Relaxed structures from a DFT study of Ta(NMe2)5 adsorbed on fluorinated monoclinic HfO2(001), with 7.6 bridging F per nm²

They can include metastable forms and reference structures, such as a clean host or a free molecule. Learned potentials proposed many of the starting structures, and made any amorphous part.

A slab (C10F16H30Hf32N5O56Ta), relaxed in r2SCAN+rVV10 with the first 28 atoms held:
150
Lattice="10.179 0 0 0 10.3684 0 0 0 34" pbc="T T F"
F 4.031 1.17 5
F 9.121 1.17 5
F 4.032 6.354 5
F 9.121 6.354 5
O 4.256 3.743 5.235
O 9.346 3.743 5.235
O 4.256 8.927 5.235
O 9.346 8.927 5.235
F 1.398 0.967 5.609
F 6.487 0.967 5.609
F 1.398 6.151 5.609
F 6.488 6.151 5.609
Hf 3.034 4.912 6.149
Hf 8.123 4.912 6.149
Hf 3.034 10.096 6.149
Hf 8.123 10.096 6.149
Hf 0.001 2.387 6.374
Hf 5.09 2.387 6.374
Hf 0.001 7.572 6.374
Hf 5.09 7.572 6.374
O 1.676 3.53 6.748
O 6.765 3.53 6.748
O 1.676 8.714 6.748
O 6.765 8.714 6.748
O 3.606 1.24 7.465
O 8.695 1.24 7.466
O 3.606 6.424 7.466
O 8.695 6.424 7.465
O 4.04 3.889 7.768
O 9.125 3.888 7.769
O 4.03 9.072 7.788
O 9.129 9.072 7.771
O 0.853 1.601 8.264
O 5.943 1.589 8.265
O 0.85 6.79 8.261
O 5.949 6.773 8.256
Hf 2.463 2.774 8.664
Hf 7.548 2.771 8.662
Hf 2.446 7.968 8.681
Hf 7.551 7.957 8.664
Hf 4.705 0.227 9.12
Hf 9.815 0.221 9.119
Hf 4.704 5.415 9.106
Hf 9.795 5.411 9.107
O 1.274 4.225 9.44
O 6.344 4.204 9.463
O 1.289 9.417 9.471
O 6.349 9.386 9.463
O 3.149 1.321 10.042
O 3.145 6.516 10.046
O 8.233 1.327 10.054
O 8.227 6.51 10.054
O 3.615 3.837 10.341
O 8.694 3.856 10.337
O 8.71 9.033 10.339
O 3.618 9.049 10.417
O 5.484 6.15 10.947
O 0.407 6.151 10.929
O 0.394 0.948 10.959
O 5.489 0.953 10.965
Hf 7.121 4.933 11.29
Hf 2.062 4.963 11.271
Hf 7.138 10.122 11.287
Hf 2.076 10.168 11.359
Hf 4.275 2.384 11.738
Hf 9.368 2.4 11.714
Hf 9.394 7.584 11.715
Hf 4.309 7.594 11.758
O 0.798 3.597 12.1
O 0.855 8.736 12.119
O 5.895 3.558 12.165
O 5.926 8.748 12.155
O 7.777 1.276 12.636
O 2.682 1.382 12.583
O 2.728 6.502 12.62
O 7.813 6.454 12.629
O 8.24 3.919 12.921
O 3.163 3.977 12.901
O 8.273 9.108 12.917
O 3.165 9.181 13.116
O 10.124 1.68 13.61
O 5.104 6.786 13.642
O 10.157 6.831 13.62
O 5.029 1.63 13.763
Hf 1.66 2.766 13.931
Hf 6.745 2.76 14.021
Hf 1.655 7.95 13.998
Hf 6.797 7.92 13.998
Hf 8.825 0.269 14.236
Hf 8.833 5.424 14.239
Hf 3.729 5.434 14.255
Hf 3.794 0.259 14.613
F 0.3 9.406 14.731
F 0.288 4.212 14.768
F 5.362 4.179 14.808
F 5.387 9.204 14.829
O 2.262 1.318 15.084
O 2.403 6.528 15.116
O 7.627 1.435 15.179
O 7.642 6.602 15.191
F 2.757 3.908 15.361
F 7.812 3.989 15.39
F 7.862 9.166 15.387
F 2.637 9.019 15.668
H 5.492 6.373 16.254
H 1.011 0.732 16.507
H 3.752 6.152 16.726
H 4.162 2.549 16.806
H 0.582 6.412 16.756
H 6.152 9.94 16.82
N 4.189 0.418 16.878
H 6.114 1.324 16.898
H 0.347 8.162 16.98
C 4.755 6.395 17.072
C 5.624 0.412 17.249
H 9.751 0.017 17.29
H 2.641 1.833 17.329
C 3.717 1.733 17.386
C 0.547 0.509 17.462
C 0.632 7.238 17.482
H 6.837 7.949 17.48
N 4.745 7.696 17.725
H 5.081 5.603 17.761
Ta 3.138 8.968 17.938
H 0.319 1.458 17.972
H 2.192 5.212 18.02
N 1.968 7.322 18.047
H 5.734 0.392 18.34
H 10.064 7.027 18.26
C 6.085 7.884 18.276
N 1.402 10.034 18.273
H 4.04 1.868 18.423
C 2.261 6.065 18.711
H 6.362 7.021 18.897
H 6.145 8.781 18.885
H 3.253 6.07 19.156
H 9.883 9.258 19.264
H 1.53 5.888 19.514
C 0.671 9.725 19.497
N 3.732 9.322 19.799
H 2.916 0.893 19.898
H 0.453 0.275 20.061
H 1.228 9.045 20.139
H 4.499 7.41 20.237
C 3.512 0.211 20.5
H 4.469 0.694 20.74
C 4.269 8.348 20.733
H 5.184 8.723 21.213
H 2.987 0.036 21.448
H 3.542 8.149 21.532

A slab (C10F16H30Hf32N5O56Ta), relaxed in r2SCAN+rVV10 with the first 28 atoms held:
150
Lattice="10.179 0 0 0 10.3684 0 0 0 34" pbc="T T F"
F 4.031 1.17 5
F 9.121 1.17 5
F 4.032 6.354 5
F 9.121 6.354 5
O 4.256 3.743 5.235
O 9.346 3.743 5.235
O 4.256 8.927 5.235
O 9.346 8.927 5.235
F 1.398 0.967 5.609
F 6.487 0.967 5.609
F 1.398 6.151 5.609
F 6.488 6.151 5.609
Hf 3.034 4.912 6.149
Hf 8.123 4.912 6.149
Hf 3.034 10.096 6.149
Hf 8.123 10.096 6.149
Hf 0.001 2.387 6.374
Hf 5.09 2.387 6.374
Hf 0.001 7.572 6.374
Hf 5.09 7.572 6.374
O 1.676 3.53 6.748
O 6.765 3.53 6.748
O 1.676 8.714 6.748
O 6.765 8.714 6.748
O 3.606 1.24 7.465
O 8.695 1.24 7.466
O 3.606 6.424 7.466
O 8.695 6.424 7.465
O 4.036 3.889 7.771
O 9.128 3.889 7.768
O 4.037 9.074 7.773
O 9.127 9.073 7.772
O 0.853 1.596 8.264
O 5.94 1.6 8.267
O 0.854 6.781 8.262
O 5.94 6.784 8.263
Hf 2.459 2.775 8.666
Hf 7.551 2.774 8.664
Hf 2.458 7.96 8.667
Hf 7.547 7.96 8.665
Hf 4.709 0.226 9.117
Hf 9.799 0.226 9.115
Hf 4.704 5.412 9.111
Hf 9.797 5.41 9.11
O 6.358 4.219 9.444
O 6.364 9.409 9.449
O 1.267 4.214 9.455
O 1.271 9.402 9.456
O 8.23 6.51 10.049
O 3.139 1.327 10.06
O 8.231 1.324 10.054
O 3.137 6.511 10.057
O 3.612 3.848 10.347
O 8.704 3.844 10.34
O 3.618 9.034 10.352
O 8.708 9.033 10.353
O 5.483 6.136 10.946
O 5.48 0.947 10.965
O 0.397 0.95 10.959
O 0.395 6.138 10.951
Hf 2.049 4.945 11.293
Hf 7.14 4.948 11.276
Hf 2.056 10.13 11.299
Hf 7.145 10.132 11.296
Hf 4.28 2.398 11.738
Hf 9.38 2.396 11.734
Hf 4.295 7.584 11.735
Hf 9.39 7.589 11.733
O 0.813 3.571 12.136
O 5.903 3.565 12.116
O 0.837 8.737 12.124
O 5.934 8.724 12.108
O 7.8 1.289 12.636
O 2.712 6.471 12.645
O 7.812 6.471 12.623
O 2.698 1.289 12.652
O 3.155 3.94 12.933
O 8.243 3.939 12.913
O 3.171 9.129 12.946
O 8.258 9.128 12.951
O 5.07 6.832 13.641
O 5.032 1.683 13.669
O 10.129 1.673 13.673
O 10.162 6.835 13.658
Hf 1.655 2.776 14.023
Hf 6.735 2.787 13.991
Hf 6.758 7.949 14.004
Hf 1.673 7.953 14.017
Hf 8.818 5.437 14.24
Hf 3.707 0.278 14.302
Hf 8.798 0.275 14.303
Hf 3.719 5.452 14.271
F 0.29 9.389 14.738
F 5.393 9.403 14.699
F 0.288 4.225 14.789
F 5.382 4.231 14.779
O 7.485 1.407 15.147
O 2.427 1.416 15.193
O 2.487 6.606 15.193
O 7.57 6.578 15.151
F 2.749 3.979 15.402
F 7.845 3.965 15.385
F 2.733 9.16 15.418
F 7.817 9.15 15.431
H 5.413 6.713 16.385
H 9.458 1.138 16.45
H 6.027 0.953 16.645
H 4.347 0.305 16.686
H 8.852 7.106 16.874
H 4.852 8.316 16.918
H 0.291 7.819 17.083
H 9.909 9.912 17.157
C 5.18 0.739 17.292
C 5.206 7.35 17.267
C 9.545 0.539 17.394
H 7.771 2.45 17.429
H 7.065 5.545 17.492
C 9.624 7.337 17.605
H 4.758 1.68 17.68
H 4.387 6.857 17.811
H 0.154 1.078 17.941
H 10.024 6.399 18.022
N 8.298 0.51 18.109
N 6.396 7.467 18.087
N 5.543 10.196 18.34
C 7.868 1.88 18.36
C 6.853 6.119 18.404
H 3.581 9.407 18.504
N 9.086 8.19 18.641
Ta 7.3 9.185 18.72
H 6.909 1.899 18.874
H 8.607 2.4 18.989
H 6.071 5.576 18.956
H 7.753 6.142 19.015
H 0.781 9.079 19.099
C 4.362 9.865 19.126
H 3.927 0.403 19.573
C 10.139 8.534 19.585
H 4.608 9.167 19.927
H 0.396 7.625 20.025
H 9.752 9.156 20.392
N 7.159 9.23 20.681
H 7.131 0.958 20.812
H 7.162 7.143 20.91
C 7.077 0.081 21.456
C 7.098 8.047 21.514
H 6.134 0.128 22.018
H 6.158 8.014 22.082
H 7.9 0.141 22.183
H 7.924 8.036 22.238

A slab (C10F16H30Hf32N5O56Ta), relaxed in r2SCAN+rVV10 with the first 28 atoms held:
150
Lattice="10.179 0 0 0 10.3684 0 0 0 34" pbc="T T F"
F 4.031 1.17 5
F 9.121 1.17 5
F 4.032 6.354 5
F 9.121 6.354 5
O 4.256 3.743 5.235
O 9.346 3.743 5.235
O 4.256 8.927 5.235
O 9.346 8.927 5.235
F 1.398 0.967 5.609
F 6.487 0.967 5.609
F 1.398 6.151 5.609
F 6.488 6.151 5.609
Hf 3.034 4.912 6.149
Hf 8.123 4.912 6.149
Hf 3.034 10.096 6.149
Hf 8.123 10.096 6.149
Hf 0.001 2.387 6.374
Hf 5.09 2.387 6.374
Hf 0.001 7.572 6.374
Hf 5.09 7.572 6.374
O 1.676 3.53 6.748
O 6.765 3.53 6.748
O 1.676 8.714 6.748
O 6.765 8.714 6.748
O 3.606 1.24 7.465
O 8.695 1.24 7.466
O 3.606 6.424 7.466
O 8.695 6.424 7.465
O 4.034 3.893 7.778
O 9.135 3.89 7.764
O 4.036 9.072 7.769
O 9.129 9.07 7.762
O 0.852 1.599 8.257
O 5.936 1.608 8.271
O 0.857 6.782 8.266
O 5.93 6.794 8.281
Hf 2.451 2.784 8.671
Hf 7.551 2.779 8.657
Hf 2.467 7.954 8.668
Hf 7.553 7.953 8.659
Hf 4.703 0.227 9.109
Hf 9.795 0.224 9.1
Hf 4.702 5.411 9.128
Hf 9.819 5.402 9.117
O 6.369 4.241 9.424
O 1.266 9.39 9.444
O 6.369 9.416 9.425
O 1.292 4.236 9.463
O 3.137 1.331 10.047
O 8.225 1.318 10.049
O 3.124 6.509 10.103
O 8.239 6.505 10.052
O 8.713 3.836 10.318
O 3.614 9.009 10.344
O 8.706 9.023 10.332
O 3.619 3.863 10.363
O 0.404 0.951 10.916
O 5.462 0.923 10.962
O 0.399 6.13 10.974
O 5.457 6.1 10.993
Hf 7.151 4.947 11.266
Hf 2.055 10.125 11.265
Hf 7.121 10.11 11.268
Hf 2.082 4.967 11.352
Hf 4.301 2.43 11.728
Hf 9.382 2.383 11.699
Hf 9.383 7.585 11.722
Hf 4.255 7.551 11.784
O 0.855 3.525 12.067
O 5.964 3.514 12.055
O 5.919 8.67 12.068
O 0.799 8.778 12.14
O 2.713 1.287 12.615
O 7.802 1.27 12.618
O 7.794 6.475 12.626
O 2.649 6.493 12.773
O 8.264 3.94 12.884
O 3.155 9.129 12.903
O 8.237 9.113 12.905
O 3.206 3.963 12.994
O 0.002 1.576 13.589
O 5.082 1.683 13.622
O 10.162 6.841 13.661
O 5.003 6.869 13.766
Hf 1.655 2.76 13.936
Hf 6.791 2.748 13.952
Hf 1.66 7.979 14
Hf 6.746 7.953 13.975
Hf 8.806 0.246 14.236
Hf 3.725 0.32 14.205
Hf 8.799 5.461 14.244
F 0.122 4.044 14.602
Hf 3.743 5.452 14.602
F 5.457 9.542 14.563
F 5.377 4.154 14.653
F 0.258 9.381 14.791
O 7.617 1.435 15.168
O 2.571 1.524 15.174
O 7.573 6.635 15.154
F 7.755 3.998 15.349
F 2.344 4.117 15.328
F 2.731 9.261 15.328
O 2.445 6.792 15.441
F 7.808 9.165 15.384
H 4.775 8.156 16.179
H 9.934 6.712 16.319
H 9.53 4.928 16.361
H 5.898 6.456 16.492
N 4.144 5.292 16.841
H 4.59 3.207 16.852
H 6.202 4.783 16.865
C 9.827 5.815 16.937
H 4.749 9.712 17.009
C 5.555 5.631 17.1
C 4.921 8.629 17.146
H 0.872 10.212 17.16
H 2.946 3.595 17.35
C 3.974 3.933 17.4
H 5.974 8.521 17.445
H 0.598 3.409 17.537
H 2.556 9.867 17.518
N 0.866 5.498 17.638
H 8.969 5.99 17.598
Ta 2.494 6.749 17.728
H 9.297 8.607 17.799
C 1.546 9.724 17.877
N 1.214 8.311 18.027
H 5.727 5.91 18.143
N 4.007 8.078 18.107
C 0.683 4.21 18.286
H 4.303 3.913 18.444
C 10.031 8.273 18.547
H 1.428 10.245 18.837
H 1.523 3.98 18.937
H 9.938 4.189 18.882
H 9.751 7.284 18.888
H 4.086 9.86 19.237
C 4.173 8.772 19.37
H 9.948 8.955 19.403
N 2.708 6.08 19.61
H 4.81 5.983 19.665
H 5.169 8.584 19.796
H 0.657 6.122 20.096
H 3.418 8.458 20.089
C 3.949 5.779 20.295
H 3.987 4.726 20.606
C 1.625 6.024 20.576
H 1.639 5.079 21.135
H 4.047 6.386 21.206
H 1.726 6.837 21.311

A slab (C10F16H30Hf32N5O56Ta), relaxed in r2SCAN+rVV10 with the first 28 atoms held:
150
Lattice="10.179 0 0 0 10.3684 0 0 0 34" pbc="T T F"
F 4.031 1.17 5
F 9.121 1.17 5
F 4.032 6.354 5
F 9.121 6.354 5
O 4.256 3.743 5.235
O 9.346 3.743 5.235
O 4.256 8.927 5.235
O 9.346 8.927 5.235
F 1.398 0.967 5.609
F 6.487 0.967 5.609
F 1.398 6.151 5.609
F 6.488 6.151 5.609
Hf 3.034 4.912 6.149
Hf 8.123 4.912 6.149
Hf 3.034 10.096 6.149
Hf 8.123 10.096 6.149
Hf 0.001 2.387 6.374
Hf 5.09 2.387 6.374
Hf 0.001 7.572 6.374
Hf 5.09 7.572 6.374
O 1.676 3.53 6.748
O 6.765 3.53 6.748
O 1.676 8.714 6.748
O 6.765 8.714 6.748
O 3.606 1.24 7.465
O 8.695 1.24 7.466
O 3.606 6.424 7.466
O 8.695 6.424 7.465
O 4.036 3.889 7.771
O 9.128 3.889 7.768
O 4.037 9.074 7.773
O 9.127 9.074 7.773
O 0.853 1.597 8.264
O 5.941 1.599 8.266
O 0.854 6.781 8.262
O 5.941 6.784 8.263
Hf 2.46 2.774 8.666
Hf 7.551 2.773 8.664
Hf 2.459 7.96 8.667
Hf 7.547 7.96 8.666
Hf 4.71 0.226 9.117
Hf 9.8 0.225 9.115
Hf 4.705 5.411 9.111
Hf 9.798 5.41 9.11
O 6.359 4.219 9.445
O 1.268 4.214 9.455
O 1.273 9.402 9.455
O 6.365 9.408 9.451
O 8.231 6.51 10.049
O 3.14 1.327 10.061
O 8.232 1.324 10.054
O 3.138 6.511 10.057
O 3.613 3.847 10.348
O 8.705 3.844 10.34
O 3.62 9.033 10.352
O 8.71 9.032 10.354
O 5.485 6.136 10.946
O 0.398 0.949 10.96
O 5.482 0.947 10.964
O 0.395 6.136 10.951
Hf 2.05 4.945 11.292
Hf 7.141 4.948 11.277
Hf 2.057 10.129 11.299
Hf 7.147 10.132 11.297
Hf 4.282 2.397 11.738
Hf 9.382 2.396 11.735
Hf 4.298 7.584 11.735
Hf 9.391 7.589 11.733
O 0.816 3.569 12.136
O 5.904 3.566 12.117
O 0.841 8.734 12.122
O 5.934 8.727 12.112
O 7.803 1.289 12.636
O 2.715 6.47 12.645
O 7.814 6.471 12.623
O 2.7 1.287 12.654
O 3.157 3.938 12.933
O 8.245 3.938 12.913
O 3.173 9.127 12.946
O 8.26 9.128 12.952
O 5.073 6.833 13.644
O 5.036 1.68 13.668
O 10.132 1.674 13.672
O 10.166 6.834 13.658
Hf 1.66 2.774 14.024
Hf 6.737 2.786 13.992
Hf 1.677 7.951 14.018
Hf 6.761 7.95 14.006
Hf 8.821 5.436 14.239
Hf 3.711 0.275 14.3
Hf 8.8 0.276 14.304
Hf 3.723 5.451 14.271
F 0.296 9.393 14.728
F 5.395 9.403 14.709
F 0.291 4.224 14.788
F 5.384 4.229 14.781
O 7.485 1.406 15.149
O 2.439 1.417 15.196
O 2.494 6.606 15.193
O 7.574 6.579 15.151
F 2.75 3.98 15.403
F 7.848 3.966 15.385
F 2.736 9.161 15.419
F 7.824 9.151 15.433
H 9.492 1.163 16.414
H 5.467 6.724 16.428
H 6.053 0.928 16.674
H 4.385 0.262 16.766
H 8.921 7.141 16.817
H 0.371 7.839 17.011
H 4.913 8.32 16.989
H 9.98 9.946 17.119
C 5.225 0.713 17.346
C 5.28 7.352 17.32
C 9.605 0.568 17.358
H 7.801 2.454 17.425
H 7.159 5.557 17.487
C 9.707 7.359 17.538
H 4.808 1.656 17.734
H 0.217 1.122 17.885
H 10.106 6.412 17.938
H 4.478 6.853 17.883
N 8.373 0.523 18.097
N 6.49 7.47 18.111
C 7.93 1.889 18.355
C 6.965 6.123 18.407
N 5.631 10.191 18.398
N 9.193 8.205 18.591
H 3.688 9.375 18.646
Ta 7.402 9.19 18.725
H 6.984 1.895 18.894
H 8.678 2.421 18.962
H 6.2 5.571 18.975
H 7.879 6.15 18.997
H 0.894 9.1 19.007
C 4.481 9.863 19.229
C 0.09 8.544 19.51
H 4.045 0.405 19.666
H 0.545 7.633 19.926
H 4.763 9.191 20.041
H 9.902 9.155 20.334
N 7.323 9.223 20.69
H 7.369 0.95 20.833
H 7.28 7.135 20.906
C 7.301 0.071 21.474
C 7.266 8.036 21.517
H 6.374 0.146 22.06
H 6.35 8.023 22.124
H 8.143 0.099 22.18
H 8.121 7.996 22.206
